Relaxed structures from a DFT study of Si2Cl6 adsorbed on Ir(111), with a quarter layer of O in fcc hollows (2×2)

They can include metastable forms and reference structures, such as a clean host or a free molecule. Learned potentials proposed many of the starting structures, and made any amorphous part.

A slab (Cl6Ir64O4Si2), relaxed in r2SCAN+rVV10 with the first 32 atoms held:
76
Lattice="10.8437 0 0 -5.4218 9.3909 0 0 0 29" pbc="T T F"
Ir 0 1.565 5
Ir 2.711 1.565 5
Ir 5.422 1.565 5
Ir 8.133 1.565 5
Ir -1.355 3.913 5
Ir 1.355 3.913 5
Ir 4.066 3.913 5
Ir 6.777 3.913 5
Ir -2.711 6.261 5
Ir 0 6.261 5
Ir 2.711 6.261 5
Ir 5.422 6.261 5
Ir -4.066 8.608 5
Ir -1.355 8.608 5
Ir 1.355 8.608 5
Ir 4.066 8.608 5
Ir 1.355 0.783 7.213
Ir 4.066 0.783 7.213
Ir 6.777 0.783 7.213
Ir 9.488 0.783 7.213
Ir 0 3.13 7.213
Ir 2.711 3.13 7.213
Ir 5.422 3.13 7.213
Ir 8.133 3.13 7.213
Ir -1.355 5.478 7.213
Ir 1.355 5.478 7.213
Ir 4.066 5.478 7.213
Ir 6.777 5.478 7.213
Ir -2.711 7.826 7.213
Ir 0 7.826 7.213
Ir 2.711 7.826 7.213
Ir 5.422 7.826 7.213
Ir -1.351 2.349 9.381
Ir 1.36 2.346 9.402
Ir 4.071 2.349 9.385
Ir 6.781 2.344 9.399
Ir -2.704 4.69 9.379
Ir -0.002 4.69 9.379
Ir 2.719 4.69 9.376
Ir 5.424 4.691 9.383
Ir -4.062 7.046 9.38
Ir -1.351 7.041 9.394
Ir 1.359 7.045 9.385
Ir 4.07 7.042 9.394
Ir -5.413 9.387 9.376
Ir -2.71 9.387 9.381
Ir 0.012 9.384 9.392
Ir 2.709 9.386 9.395
Ir 0.058 1.6 11.634
Ir 2.65 1.603 11.64
Ir 5.479 1.605 11.634
Ir 8.073 1.606 11.633
Ir 6.778 3.849 11.634
Ir -1.353 3.912 11.562
Ir 1.355 3.856 11.626
Ir 4.066 3.914 11.564
Ir -2.662 6.29 11.624
Ir -0.068 6.287 11.61
Ir 2.777 6.288 11.606
Ir 5.367 6.294 11.63
Ir -1.366 8.54 11.626
Ir 4.08 8.541 11.624
Ir -4.065 8.609 11.559
Ir 1.355 8.595 11.604
O 4.067 0.778 12.832
O 9.486 0.78 12.833
O 1.355 5.509 12.847
O 6.775 5.48 12.842
Cl 1.556 8.501 14.307
Cl 3.74 5.079 14.915
Cl -1.202 6.699 15.017
Cl 0.793 3.477 15.166
Si 0.71 7.079 15.578
Si 1.909 5.051 15.806
Cl 0.694 8.025 17.379
Cl 2.212 4.808 17.808

A slab (Cl6Ir64O4Si2), relaxed in r2SCAN+rVV10 with the first 32 atoms held:
76
Lattice="10.8437 0 0 -5.4218 9.3909 0 0 0 29" pbc="T T F"
Ir 0 1.565 5
Ir 2.711 1.565 5
Ir 5.422 1.565 5
Ir 8.133 1.565 5
Ir -1.355 3.913 5
Ir 1.355 3.913 5
Ir 4.066 3.913 5
Ir 6.777 3.913 5
Ir -2.711 6.261 5
Ir 0 6.261 5
Ir 2.711 6.261 5
Ir 5.422 6.261 5
Ir -4.066 8.608 5
Ir -1.355 8.608 5
Ir 1.355 8.608 5
Ir 4.066 8.608 5
Ir 1.355 0.783 7.213
Ir 4.066 0.783 7.213
Ir 6.777 0.783 7.213
Ir 9.488 0.783 7.213
Ir 0 3.13 7.213
Ir 2.711 3.13 7.213
Ir 5.422 3.13 7.213
Ir 8.133 3.13 7.213
Ir -1.355 5.478 7.213
Ir 1.355 5.478 7.213
Ir 4.066 5.478 7.213
Ir 6.777 5.478 7.213
Ir -2.711 7.826 7.213
Ir 0 7.826 7.213
Ir 2.711 7.826 7.213
Ir 5.422 7.826 7.213
Ir 1.361 2.345 9.401
Ir 6.782 2.345 9.394
Ir -1.35 2.35 9.379
Ir 4.07 2.35 9.38
Ir -2.701 4.691 9.377
Ir 0.001 4.69 9.381
Ir 2.719 4.692 9.381
Ir 5.423 4.692 9.383
Ir -4.064 7.044 9.382
Ir -1.351 7.041 9.395
Ir 1.359 7.049 9.398
Ir 4.069 7.042 9.399
Ir -5.415 9.386 9.379
Ir -2.713 9.385 9.38
Ir 0.007 9.386 9.381
Ir 2.709 9.386 9.395
Ir 0.061 1.596 11.634
Ir 2.66 1.594 11.627
Ir 5.481 1.609 11.607
Ir 8.078 1.61 11.626
Ir 1.359 3.844 11.638
Ir -1.352 3.911 11.56
Ir 4.069 3.909 11.564
Ir 6.78 3.852 11.627
Ir -2.661 6.287 11.624
Ir -0.065 6.286 11.627
Ir 2.773 6.288 11.633
Ir 5.364 6.293 11.637
Ir -1.368 8.537 11.61
Ir 4.073 8.54 11.631
Ir -4.064 8.607 11.56
Ir 1.345 8.612 11.604
O 4.094 0.767 12.846
O 9.485 0.784 12.833
O 1.351 5.481 12.834
O 6.778 5.474 12.843
Cl 1.362 8.834 14.308
Cl 4.917 3.059 14.901
Cl -1.587 7.364 15.016
Cl 2.053 1.318 15.165
Si -0.296 8.826 15.576
Si 3.975 1.492 15.8
Cl 0.51 8.34 17.38
Cl 3.924 1.886 17.8

A slab (Cl6Ir64O4Si2), relaxed in r2SCAN+rVV10 with the first 32 atoms held:
76
Lattice="10.8437 0 0 -5.4218 9.3909 0 0 0 29" pbc="T T F"
Ir 0 1.565 5
Ir 2.711 1.565 5
Ir 5.422 1.565 5
Ir 8.133 1.565 5
Ir -1.355 3.913 5
Ir 1.355 3.913 5
Ir 4.066 3.913 5
Ir 6.777 3.913 5
Ir -2.711 6.261 5
Ir 0 6.261 5
Ir 2.711 6.261 5
Ir 5.422 6.261 5
Ir -4.066 8.608 5
Ir -1.355 8.608 5
Ir 1.355 8.608 5
Ir 4.066 8.608 5
Ir 1.355 0.783 7.213
Ir 4.066 0.783 7.213
Ir 6.777 0.783 7.213
Ir 9.488 0.783 7.213
Ir 0 3.13 7.213
Ir 2.711 3.13 7.213
Ir 5.422 3.13 7.213
Ir 8.133 3.13 7.213
Ir -1.355 5.478 7.213
Ir 1.355 5.478 7.213
Ir 4.066 5.478 7.213
Ir 6.777 5.478 7.213
Ir -2.711 7.826 7.213
Ir 0 7.826 7.213
Ir 2.711 7.826 7.213
Ir 5.422 7.826 7.213
Ir 1.359 2.347 9.402
Ir 4.072 2.348 9.382
Ir 6.783 2.343 9.399
Ir -1.352 2.354 9.393
Ir -2.701 4.689 9.387
Ir 0 4.691 9.38
Ir 2.722 4.689 9.374
Ir 5.424 4.69 9.382
Ir -4.064 7.045 9.379
Ir -1.351 7.041 9.39
Ir 1.36 7.044 9.381
Ir 4.069 7.041 9.399
Ir -5.415 9.387 9.374
Ir -2.711 9.388 9.38
Ir 0.011 9.384 9.39
Ir 2.707 9.384 9.397
Ir 0.062 1.592 11.63
Ir 2.655 1.6 11.638
Ir 5.477 1.602 11.632
Ir 8.074 1.601 11.63
Ir 6.773 3.844 11.631
Ir -1.346 3.92 11.594
Ir 1.37 3.853 11.617
Ir 4.069 3.911 11.559
Ir -2.666 6.3 11.62
Ir -0.074 6.301 11.602
Ir 2.773 6.279 11.611
Ir 5.365 6.291 11.636
Ir -1.371 8.545 11.62
Ir 4.079 8.541 11.628
Ir -4.067 8.609 11.557
Ir 1.357 8.592 11.606
O 4.068 0.776 12.838
O 9.486 0.784 12.837
O 1.326 5.503 12.841
O 6.778 5.473 12.838
Cl 1.335 8.502 14.249
Cl -1.042 3.954 14.365
Cl -2.167 7.021 15.157
Cl 3.031 5.729 15.316
Si -0.727 5.641 15.521
Si 1.33 6.812 15.483
Cl 1.335 7.693 17.328
Cl -0.901 4.934 17.423

A slab (Cl6Ir64O4Si2), relaxed in r2SCAN+rVV10 with the first 32 atoms held:
76
Lattice="10.8437 0 0 -5.4218 9.3909 0 0 0 29" pbc="T T F"
Ir 0 1.565 5
Ir 2.711 1.565 5
Ir 5.422 1.565 5
Ir 8.133 1.565 5
Ir -1.355 3.913 5
Ir 1.355 3.913 5
Ir 4.066 3.913 5
Ir 6.777 3.913 5
Ir -2.711 6.261 5
Ir 0 6.261 5
Ir 2.711 6.261 5
Ir 5.422 6.261 5
Ir -4.066 8.608 5
Ir -1.355 8.608 5
Ir 1.355 8.608 5
Ir 4.066 8.608 5
Ir 1.355 0.783 7.213
Ir 4.066 0.783 7.213
Ir 6.777 0.783 7.213
Ir 9.488 0.783 7.213
Ir 0 3.13 7.213
Ir 2.711 3.13 7.213
Ir 5.422 3.13 7.213
Ir 8.133 3.13 7.213
Ir -1.355 5.478 7.213
Ir 1.355 5.478 7.213
Ir 4.066 5.478 7.213
Ir 6.777 5.478 7.213
Ir -2.711 7.826 7.213
Ir 0 7.826 7.213
Ir 2.711 7.826 7.213
Ir 5.422 7.826 7.213
Ir -1.348 2.347 9.388
Ir 1.363 2.347 9.398
Ir 4.071 2.35 9.371
Ir 6.776 2.35 9.396
Ir -2.702 4.694 9.386
Ir -0.001 4.693 9.386
Ir 2.722 4.699 9.372
Ir 5.424 4.703 9.379
Ir -1.354 7.043 9.392
Ir 4.071 7.039 9.409
Ir -4.069 7.059 9.41
Ir 1.363 7.051 9.394
Ir -2.718 9.384 9.402
Ir 0.01 9.386 9.387
Ir 2.709 9.379 9.402
Ir 5.431 9.374 9.411
Ir 0.024 1.586 11.535
Ir 8.114 1.592 11.53
Ir 2.685 1.617 11.616
Ir 5.464 1.619 11.613
Ir -1.345 3.87 11.612
Ir 1.383 3.871 11.616
Ir 4.076 3.911 11.56
Ir 6.772 3.864 11.621
Ir 2.759 6.242 11.614
Ir -2.653 6.28 11.622
Ir -0.058 6.279 11.617
Ir 5.374 6.266 11.628
Ir -1.35 8.54 11.614
Ir -4.081 8.626 11.634
Ir 1.358 8.619 11.606
Ir 4.051 8.614 11.668
O 4.086 0.774 12.83
O 1.33 5.48 12.861
O 6.802 5.481 12.853
Cl -3.948 8.776 13.939
Si 3.577 8.834 13.905
Cl 1.391 8.617 14.057
Cl -1.16 3.884 14.277
O 9.201 0.911 14.622
Si 8.788 2.301 15.289
Cl 6.797 2.609 15.252
Cl 4.109 7.429 15.292
Cl -1.351 2.411 17.171

A slab (Cl6Ir64O4Si2), relaxed in rev-vdW-DF2 with the first 32 atoms held:
76
Lattice="10.9141 0 0 -5.4571 9.4519 0 0 0 29.1885" pbc="T T F"
Ir 0 1.575 5.033
Ir 2.729 1.575 5.033
Ir 5.457 1.575 5.033
Ir 8.186 1.575 5.033
Ir -1.364 3.938 5.033
Ir 1.364 3.938 5.033
Ir 4.092 3.938 5.033
Ir 6.821 3.938 5.033
Ir -2.729 6.302 5.033
Ir 0 6.302 5.033
Ir 2.729 6.302 5.033
Ir 5.457 6.302 5.033
Ir -4.092 8.664 5.033
Ir -1.364 8.664 5.033
Ir 1.364 8.664 5.033
Ir 4.092 8.664 5.033
Ir 1.364 0.788 7.26
Ir 4.092 0.788 7.26
Ir 6.821 0.788 7.26
Ir 9.55 0.788 7.26
Ir 0 3.15 7.26
Ir 2.729 3.15 7.26
Ir 5.457 3.15 7.26
Ir 8.186 3.15 7.26
Ir -1.364 5.514 7.26
Ir 1.364 5.514 7.26
Ir 4.092 5.514 7.26
Ir 6.821 5.514 7.26
Ir -2.729 7.877 7.26
Ir 0 7.877 7.26
Ir 2.729 7.877 7.26
Ir 5.457 7.877 7.26
Ir -1.359 2.365 9.442
Ir 4.096 2.365 9.443
Ir -2.721 4.722 9.439
Ir 0.001 4.722 9.443
Ir 2.735 4.723 9.442
Ir 5.458 4.724 9.445
Ir -4.09 7.089 9.444
Ir -5.452 9.448 9.441
Ir -2.73 9.447 9.442
Ir 0.006 9.448 9.442
Ir 1.37 2.36 9.469
Ir 6.826 2.361 9.461
Ir -1.36 7.087 9.462
Ir 1.368 7.094 9.456
Ir 4.095 7.088 9.466
Ir 2.727 9.447 9.455
Ir -1.361 3.937 11.635
Ir 4.095 3.935 11.637
Ir -4.091 8.664 11.635
Ir 0.056 1.604 11.707
Ir 2.681 1.602 11.702
Ir 5.51 1.616 11.684
Ir 8.135 1.617 11.7
Ir 1.367 3.876 11.71
Ir 6.823 3.881 11.701
Ir -2.681 6.327 11.697
Ir -0.059 6.325 11.701
Ir 2.785 6.327 11.706
Ir 5.403 6.332 11.71
Ir -1.375 8.599 11.685
Ir 4.099 8.602 11.704
Ir 1.356 8.667 11.672
O 4.118 0.772 12.937
O 9.547 0.788 12.927
O 1.362 5.517 12.929
O 6.822 5.511 12.935
Cl 1.384 8.888 14.457
Cl 5.064 3.01 15.105
Cl -1.575 7.385 15.151
Cl 2.134 1.34 15.356
Si -0.265 8.835 15.75
Si 4.07 1.462 16.009
Cl 0.545 8.294 17.551
Cl 4.023 1.844 18.024

A slab (Cl6Ir64O4Si2), relaxed in vdW-DF2 with the first 32 atoms held:
76
Lattice="11.2731 0 0 -5.6365 9.7628 0 0 0 30.1484" pbc="T T F"
Ir 0 1.627 5.198
Ir 2.818 1.627 5.198
Ir 5.637 1.627 5.198
Ir 8.455 1.627 5.198
Ir -1.409 4.068 5.198
Ir 1.409 4.068 5.198
Ir 4.227 4.068 5.198
Ir 7.045 4.068 5.198
Ir -2.818 6.509 5.198
Ir 0 6.509 5.198
Ir 2.818 6.509 5.198
Ir 5.637 6.509 5.198
Ir -4.227 8.949 5.198
Ir -1.409 8.949 5.198
Ir 1.409 8.949 5.198
Ir 4.227 8.949 5.198
Ir 1.409 0.814 7.499
Ir 4.227 0.814 7.499
Ir 7.045 0.814 7.499
Ir 9.864 0.814 7.499
Ir 0 3.254 7.499
Ir 2.818 3.254 7.499
Ir 5.637 3.254 7.499
Ir 8.455 3.254 7.499
Ir -1.409 5.695 7.499
Ir 1.409 5.695 7.499
Ir 4.227 5.695 7.499
Ir 7.045 5.695 7.499
Ir -2.818 8.136 7.499
Ir 0 8.136 7.499
Ir 2.818 8.136 7.499
Ir 5.637 8.136 7.499
Ir -1.407 2.442 9.745
Ir 4.229 2.441 9.745
Ir -2.81 4.877 9.74
Ir 0 4.879 9.746
Ir 2.826 4.877 9.742
Ir 5.637 4.88 9.747
Ir -4.226 7.322 9.746
Ir 1.411 7.323 9.748
Ir -5.63 9.758 9.741
Ir -2.819 9.76 9.745
Ir 0.007 9.758 9.739
Ir 2.819 9.761 9.747
Ir 1.409 2.441 9.767
Ir 7.046 2.441 9.766
Ir -1.409 7.322 9.767
Ir 4.227 7.322 9.771
Ir -1.407 4.067 12.005
Ir 4.229 4.065 12.008
Ir -4.225 8.948 12.007
Ir 1.409 8.948 12.008
Ir 0.092 1.679 12.11
Ir 2.718 1.682 12.105
Ir 5.73 1.681 12.097
Ir 8.353 1.687 12.111
Ir 1.409 3.956 12.113
Ir 7.045 3.96 12.109
Ir -2.728 6.563 12.11
Ir -0.105 6.569 12.114
Ir 2.913 6.564 12.115
Ir 5.535 6.567 12.116
Ir -1.412 8.844 12.103
Ir 4.227 8.841 12.114
O 9.859 0.817 13.247
O 1.404 5.695 13.24
O 7.043 5.693 13.248
O 4.231 0.818 13.254
Cl 6.78 0.006 15.578
Cl 4.819 3.407 15.58
Cl 1.905 1.677 15.82
Cl -1.812 8.113 15.817
Si 3.795 1.934 16.631
Si -0.644 9.62 16.629
Cl 3.583 2.581 18.587
Cl -0.188 9.11 18.584

A slab (Cl6Ir64O4Si2), relaxed in rev-vdW-DF2 with the first 32 atoms held:
76
Lattice="10.9141 0 0 -5.4571 9.4519 0 0 0 29.1885" pbc="T T F"
Ir 0 1.575 5.033
Ir 2.729 1.575 5.033
Ir 5.457 1.575 5.033
Ir 8.186 1.575 5.033
Ir -1.364 3.938 5.033
Ir 1.364 3.938 5.033
Ir 4.092 3.938 5.033
Ir 6.821 3.938 5.033
Ir -2.729 6.302 5.033
Ir 0 6.302 5.033
Ir 2.729 6.302 5.033
Ir 5.457 6.302 5.033
Ir -4.092 8.664 5.033
Ir -1.364 8.664 5.033
Ir 1.364 8.664 5.033
Ir 4.092 8.664 5.033
Ir 1.364 0.788 7.26
Ir 4.092 0.788 7.26
Ir 6.821 0.788 7.26
Ir 9.55 0.788 7.26
Ir 0 3.15 7.26
Ir 2.729 3.15 7.26
Ir 5.457 3.15 7.26
Ir 8.186 3.15 7.26
Ir -1.364 5.514 7.26
Ir 1.364 5.514 7.26
Ir 4.092 5.514 7.26
Ir 6.821 5.514 7.26
Ir -2.729 7.877 7.26
Ir 0 7.877 7.26
Ir 2.729 7.877 7.26
Ir 5.457 7.877 7.26
Ir -1.358 2.362 9.446
Ir 4.096 2.365 9.433
Ir -2.721 4.725 9.446
Ir -0.001 4.724 9.445
Ir 2.737 4.731 9.434
Ir 5.459 4.734 9.441
Ir 0.009 9.448 9.449
Ir 1.373 2.364 9.461
Ir 6.817 2.367 9.46
Ir -4.096 7.106 9.471
Ir -1.364 7.089 9.458
Ir 1.37 7.098 9.456
Ir 4.096 7.086 9.475
Ir -2.738 9.445 9.463
Ir 2.727 9.441 9.464
Ir 5.464 9.435 9.473
Ir 0.018 1.599 11.611
Ir 8.169 1.604 11.607
Ir 4.1 3.937 11.636
Ir 2.706 1.626 11.689
Ir 5.494 1.628 11.686
Ir -1.356 3.896 11.678
Ir 1.388 3.898 11.69
Ir 6.815 3.893 11.694
Ir -2.674 6.317 11.695
Ir -0.056 6.317 11.691
Ir 2.773 6.283 11.687
Ir 5.413 6.302 11.698
Ir -1.359 8.602 11.686
Ir -4.109 8.683 11.71
Ir 1.366 8.675 11.68
Ir 4.076 8.671 11.739
O 4.112 0.778 12.924
O 6.846 5.515 12.946
O 1.338 5.516 12.95
Cl -3.989 8.834 14.023
Si 3.607 8.887 13.996
Cl 1.402 8.674 14.143
Cl -1.156 3.897 14.427
O 9.276 0.909 14.721
Si 8.871 2.295 15.429
Cl 6.865 2.604 15.422
Cl 4.13 7.467 15.393
Cl -1.311 2.352 17.319

A slab (Cl6Ir64O4Si2), relaxed in vdW-DF2 with the first 32 atoms held:
76
Lattice="11.2731 0 0 -5.6365 9.7628 0 0 0 30.1484" pbc="T T F"
Ir 0 1.627 5.198
Ir 2.818 1.627 5.198
Ir 5.637 1.627 5.198
Ir 8.455 1.627 5.198
Ir -1.409 4.068 5.198
Ir 1.409 4.068 5.198
Ir 4.227 4.068 5.198
Ir 7.045 4.068 5.198
Ir -2.818 6.509 5.198
Ir 0 6.509 5.198
Ir 2.818 6.509 5.198
Ir 5.637 6.509 5.198
Ir -4.227 8.949 5.198
Ir -1.409 8.949 5.198
Ir 1.409 8.949 5.198
Ir 4.227 8.949 5.198
Ir 1.409 0.814 7.499
Ir 4.227 0.814 7.499
Ir 7.045 0.814 7.499
Ir 9.864 0.814 7.499
Ir 0 3.254 7.499
Ir 2.818 3.254 7.499
Ir 5.637 3.254 7.499
Ir 8.455 3.254 7.499
Ir -1.409 5.695 7.499
Ir 1.409 5.695 7.499
Ir 4.227 5.695 7.499
Ir 7.045 5.695 7.499
Ir -2.818 8.136 7.499
Ir 0 8.136 7.499
Ir 2.818 8.136 7.499
Ir 5.637 8.136 7.499
Ir -1.403 2.431 9.73
Ir 4.227 2.44 9.743
Ir -2.816 4.885 9.731
Ir 0.002 4.883 9.734
Ir 2.83 4.887 9.738
Ir 5.636 4.894 9.748
Ir 1.42 2.443 9.764
Ir 7.033 2.447 9.757
Ir -4.235 7.341 9.781
Ir -1.411 7.325 9.763
Ir 1.415 7.331 9.761
Ir 4.226 7.323 9.778
Ir 2.82 9.749 9.771
Ir 5.646 9.733 9.79
Ir -2.83 9.754 9.777
Ir 0.009 9.756 9.756
Ir -0.001 1.663 11.994
Ir 8.452 1.669 11.985
Ir -1.402 4.016 12
Ir 4.237 4.059 12.01
Ir 2.711 1.723 12.092
Ir 5.751 1.716 12.088
Ir 1.408 3.991 12.107
Ir 7.062 3.971 12.101
Ir -2.714 6.522 12.098
Ir -0.088 6.529 12.105
Ir 2.89 6.502 12.077
Ir 5.524 6.537 12.104
Ir -1.396 8.807 12.087
Ir -4.248 8.97 12.104
Ir 1.419 8.971 12.055
Ir 4.201 8.948 12.191
O 4.241 0.802 13.164
O 7.061 5.699 13.248
O 1.379 5.701 13.297
Cl -4.03 9.011 14.483
Si 3.784 9.03 14.516
Cl 1.539 9.029 14.684
O 9.808 0.628 15.349
Cl 4.252 7.404 15.734
Cl 8.409 3.26 15.817
Cl 0.467 2.877 15.855
Si 9.946 1.956 16.27
Cl 9.859 1.444 18.255
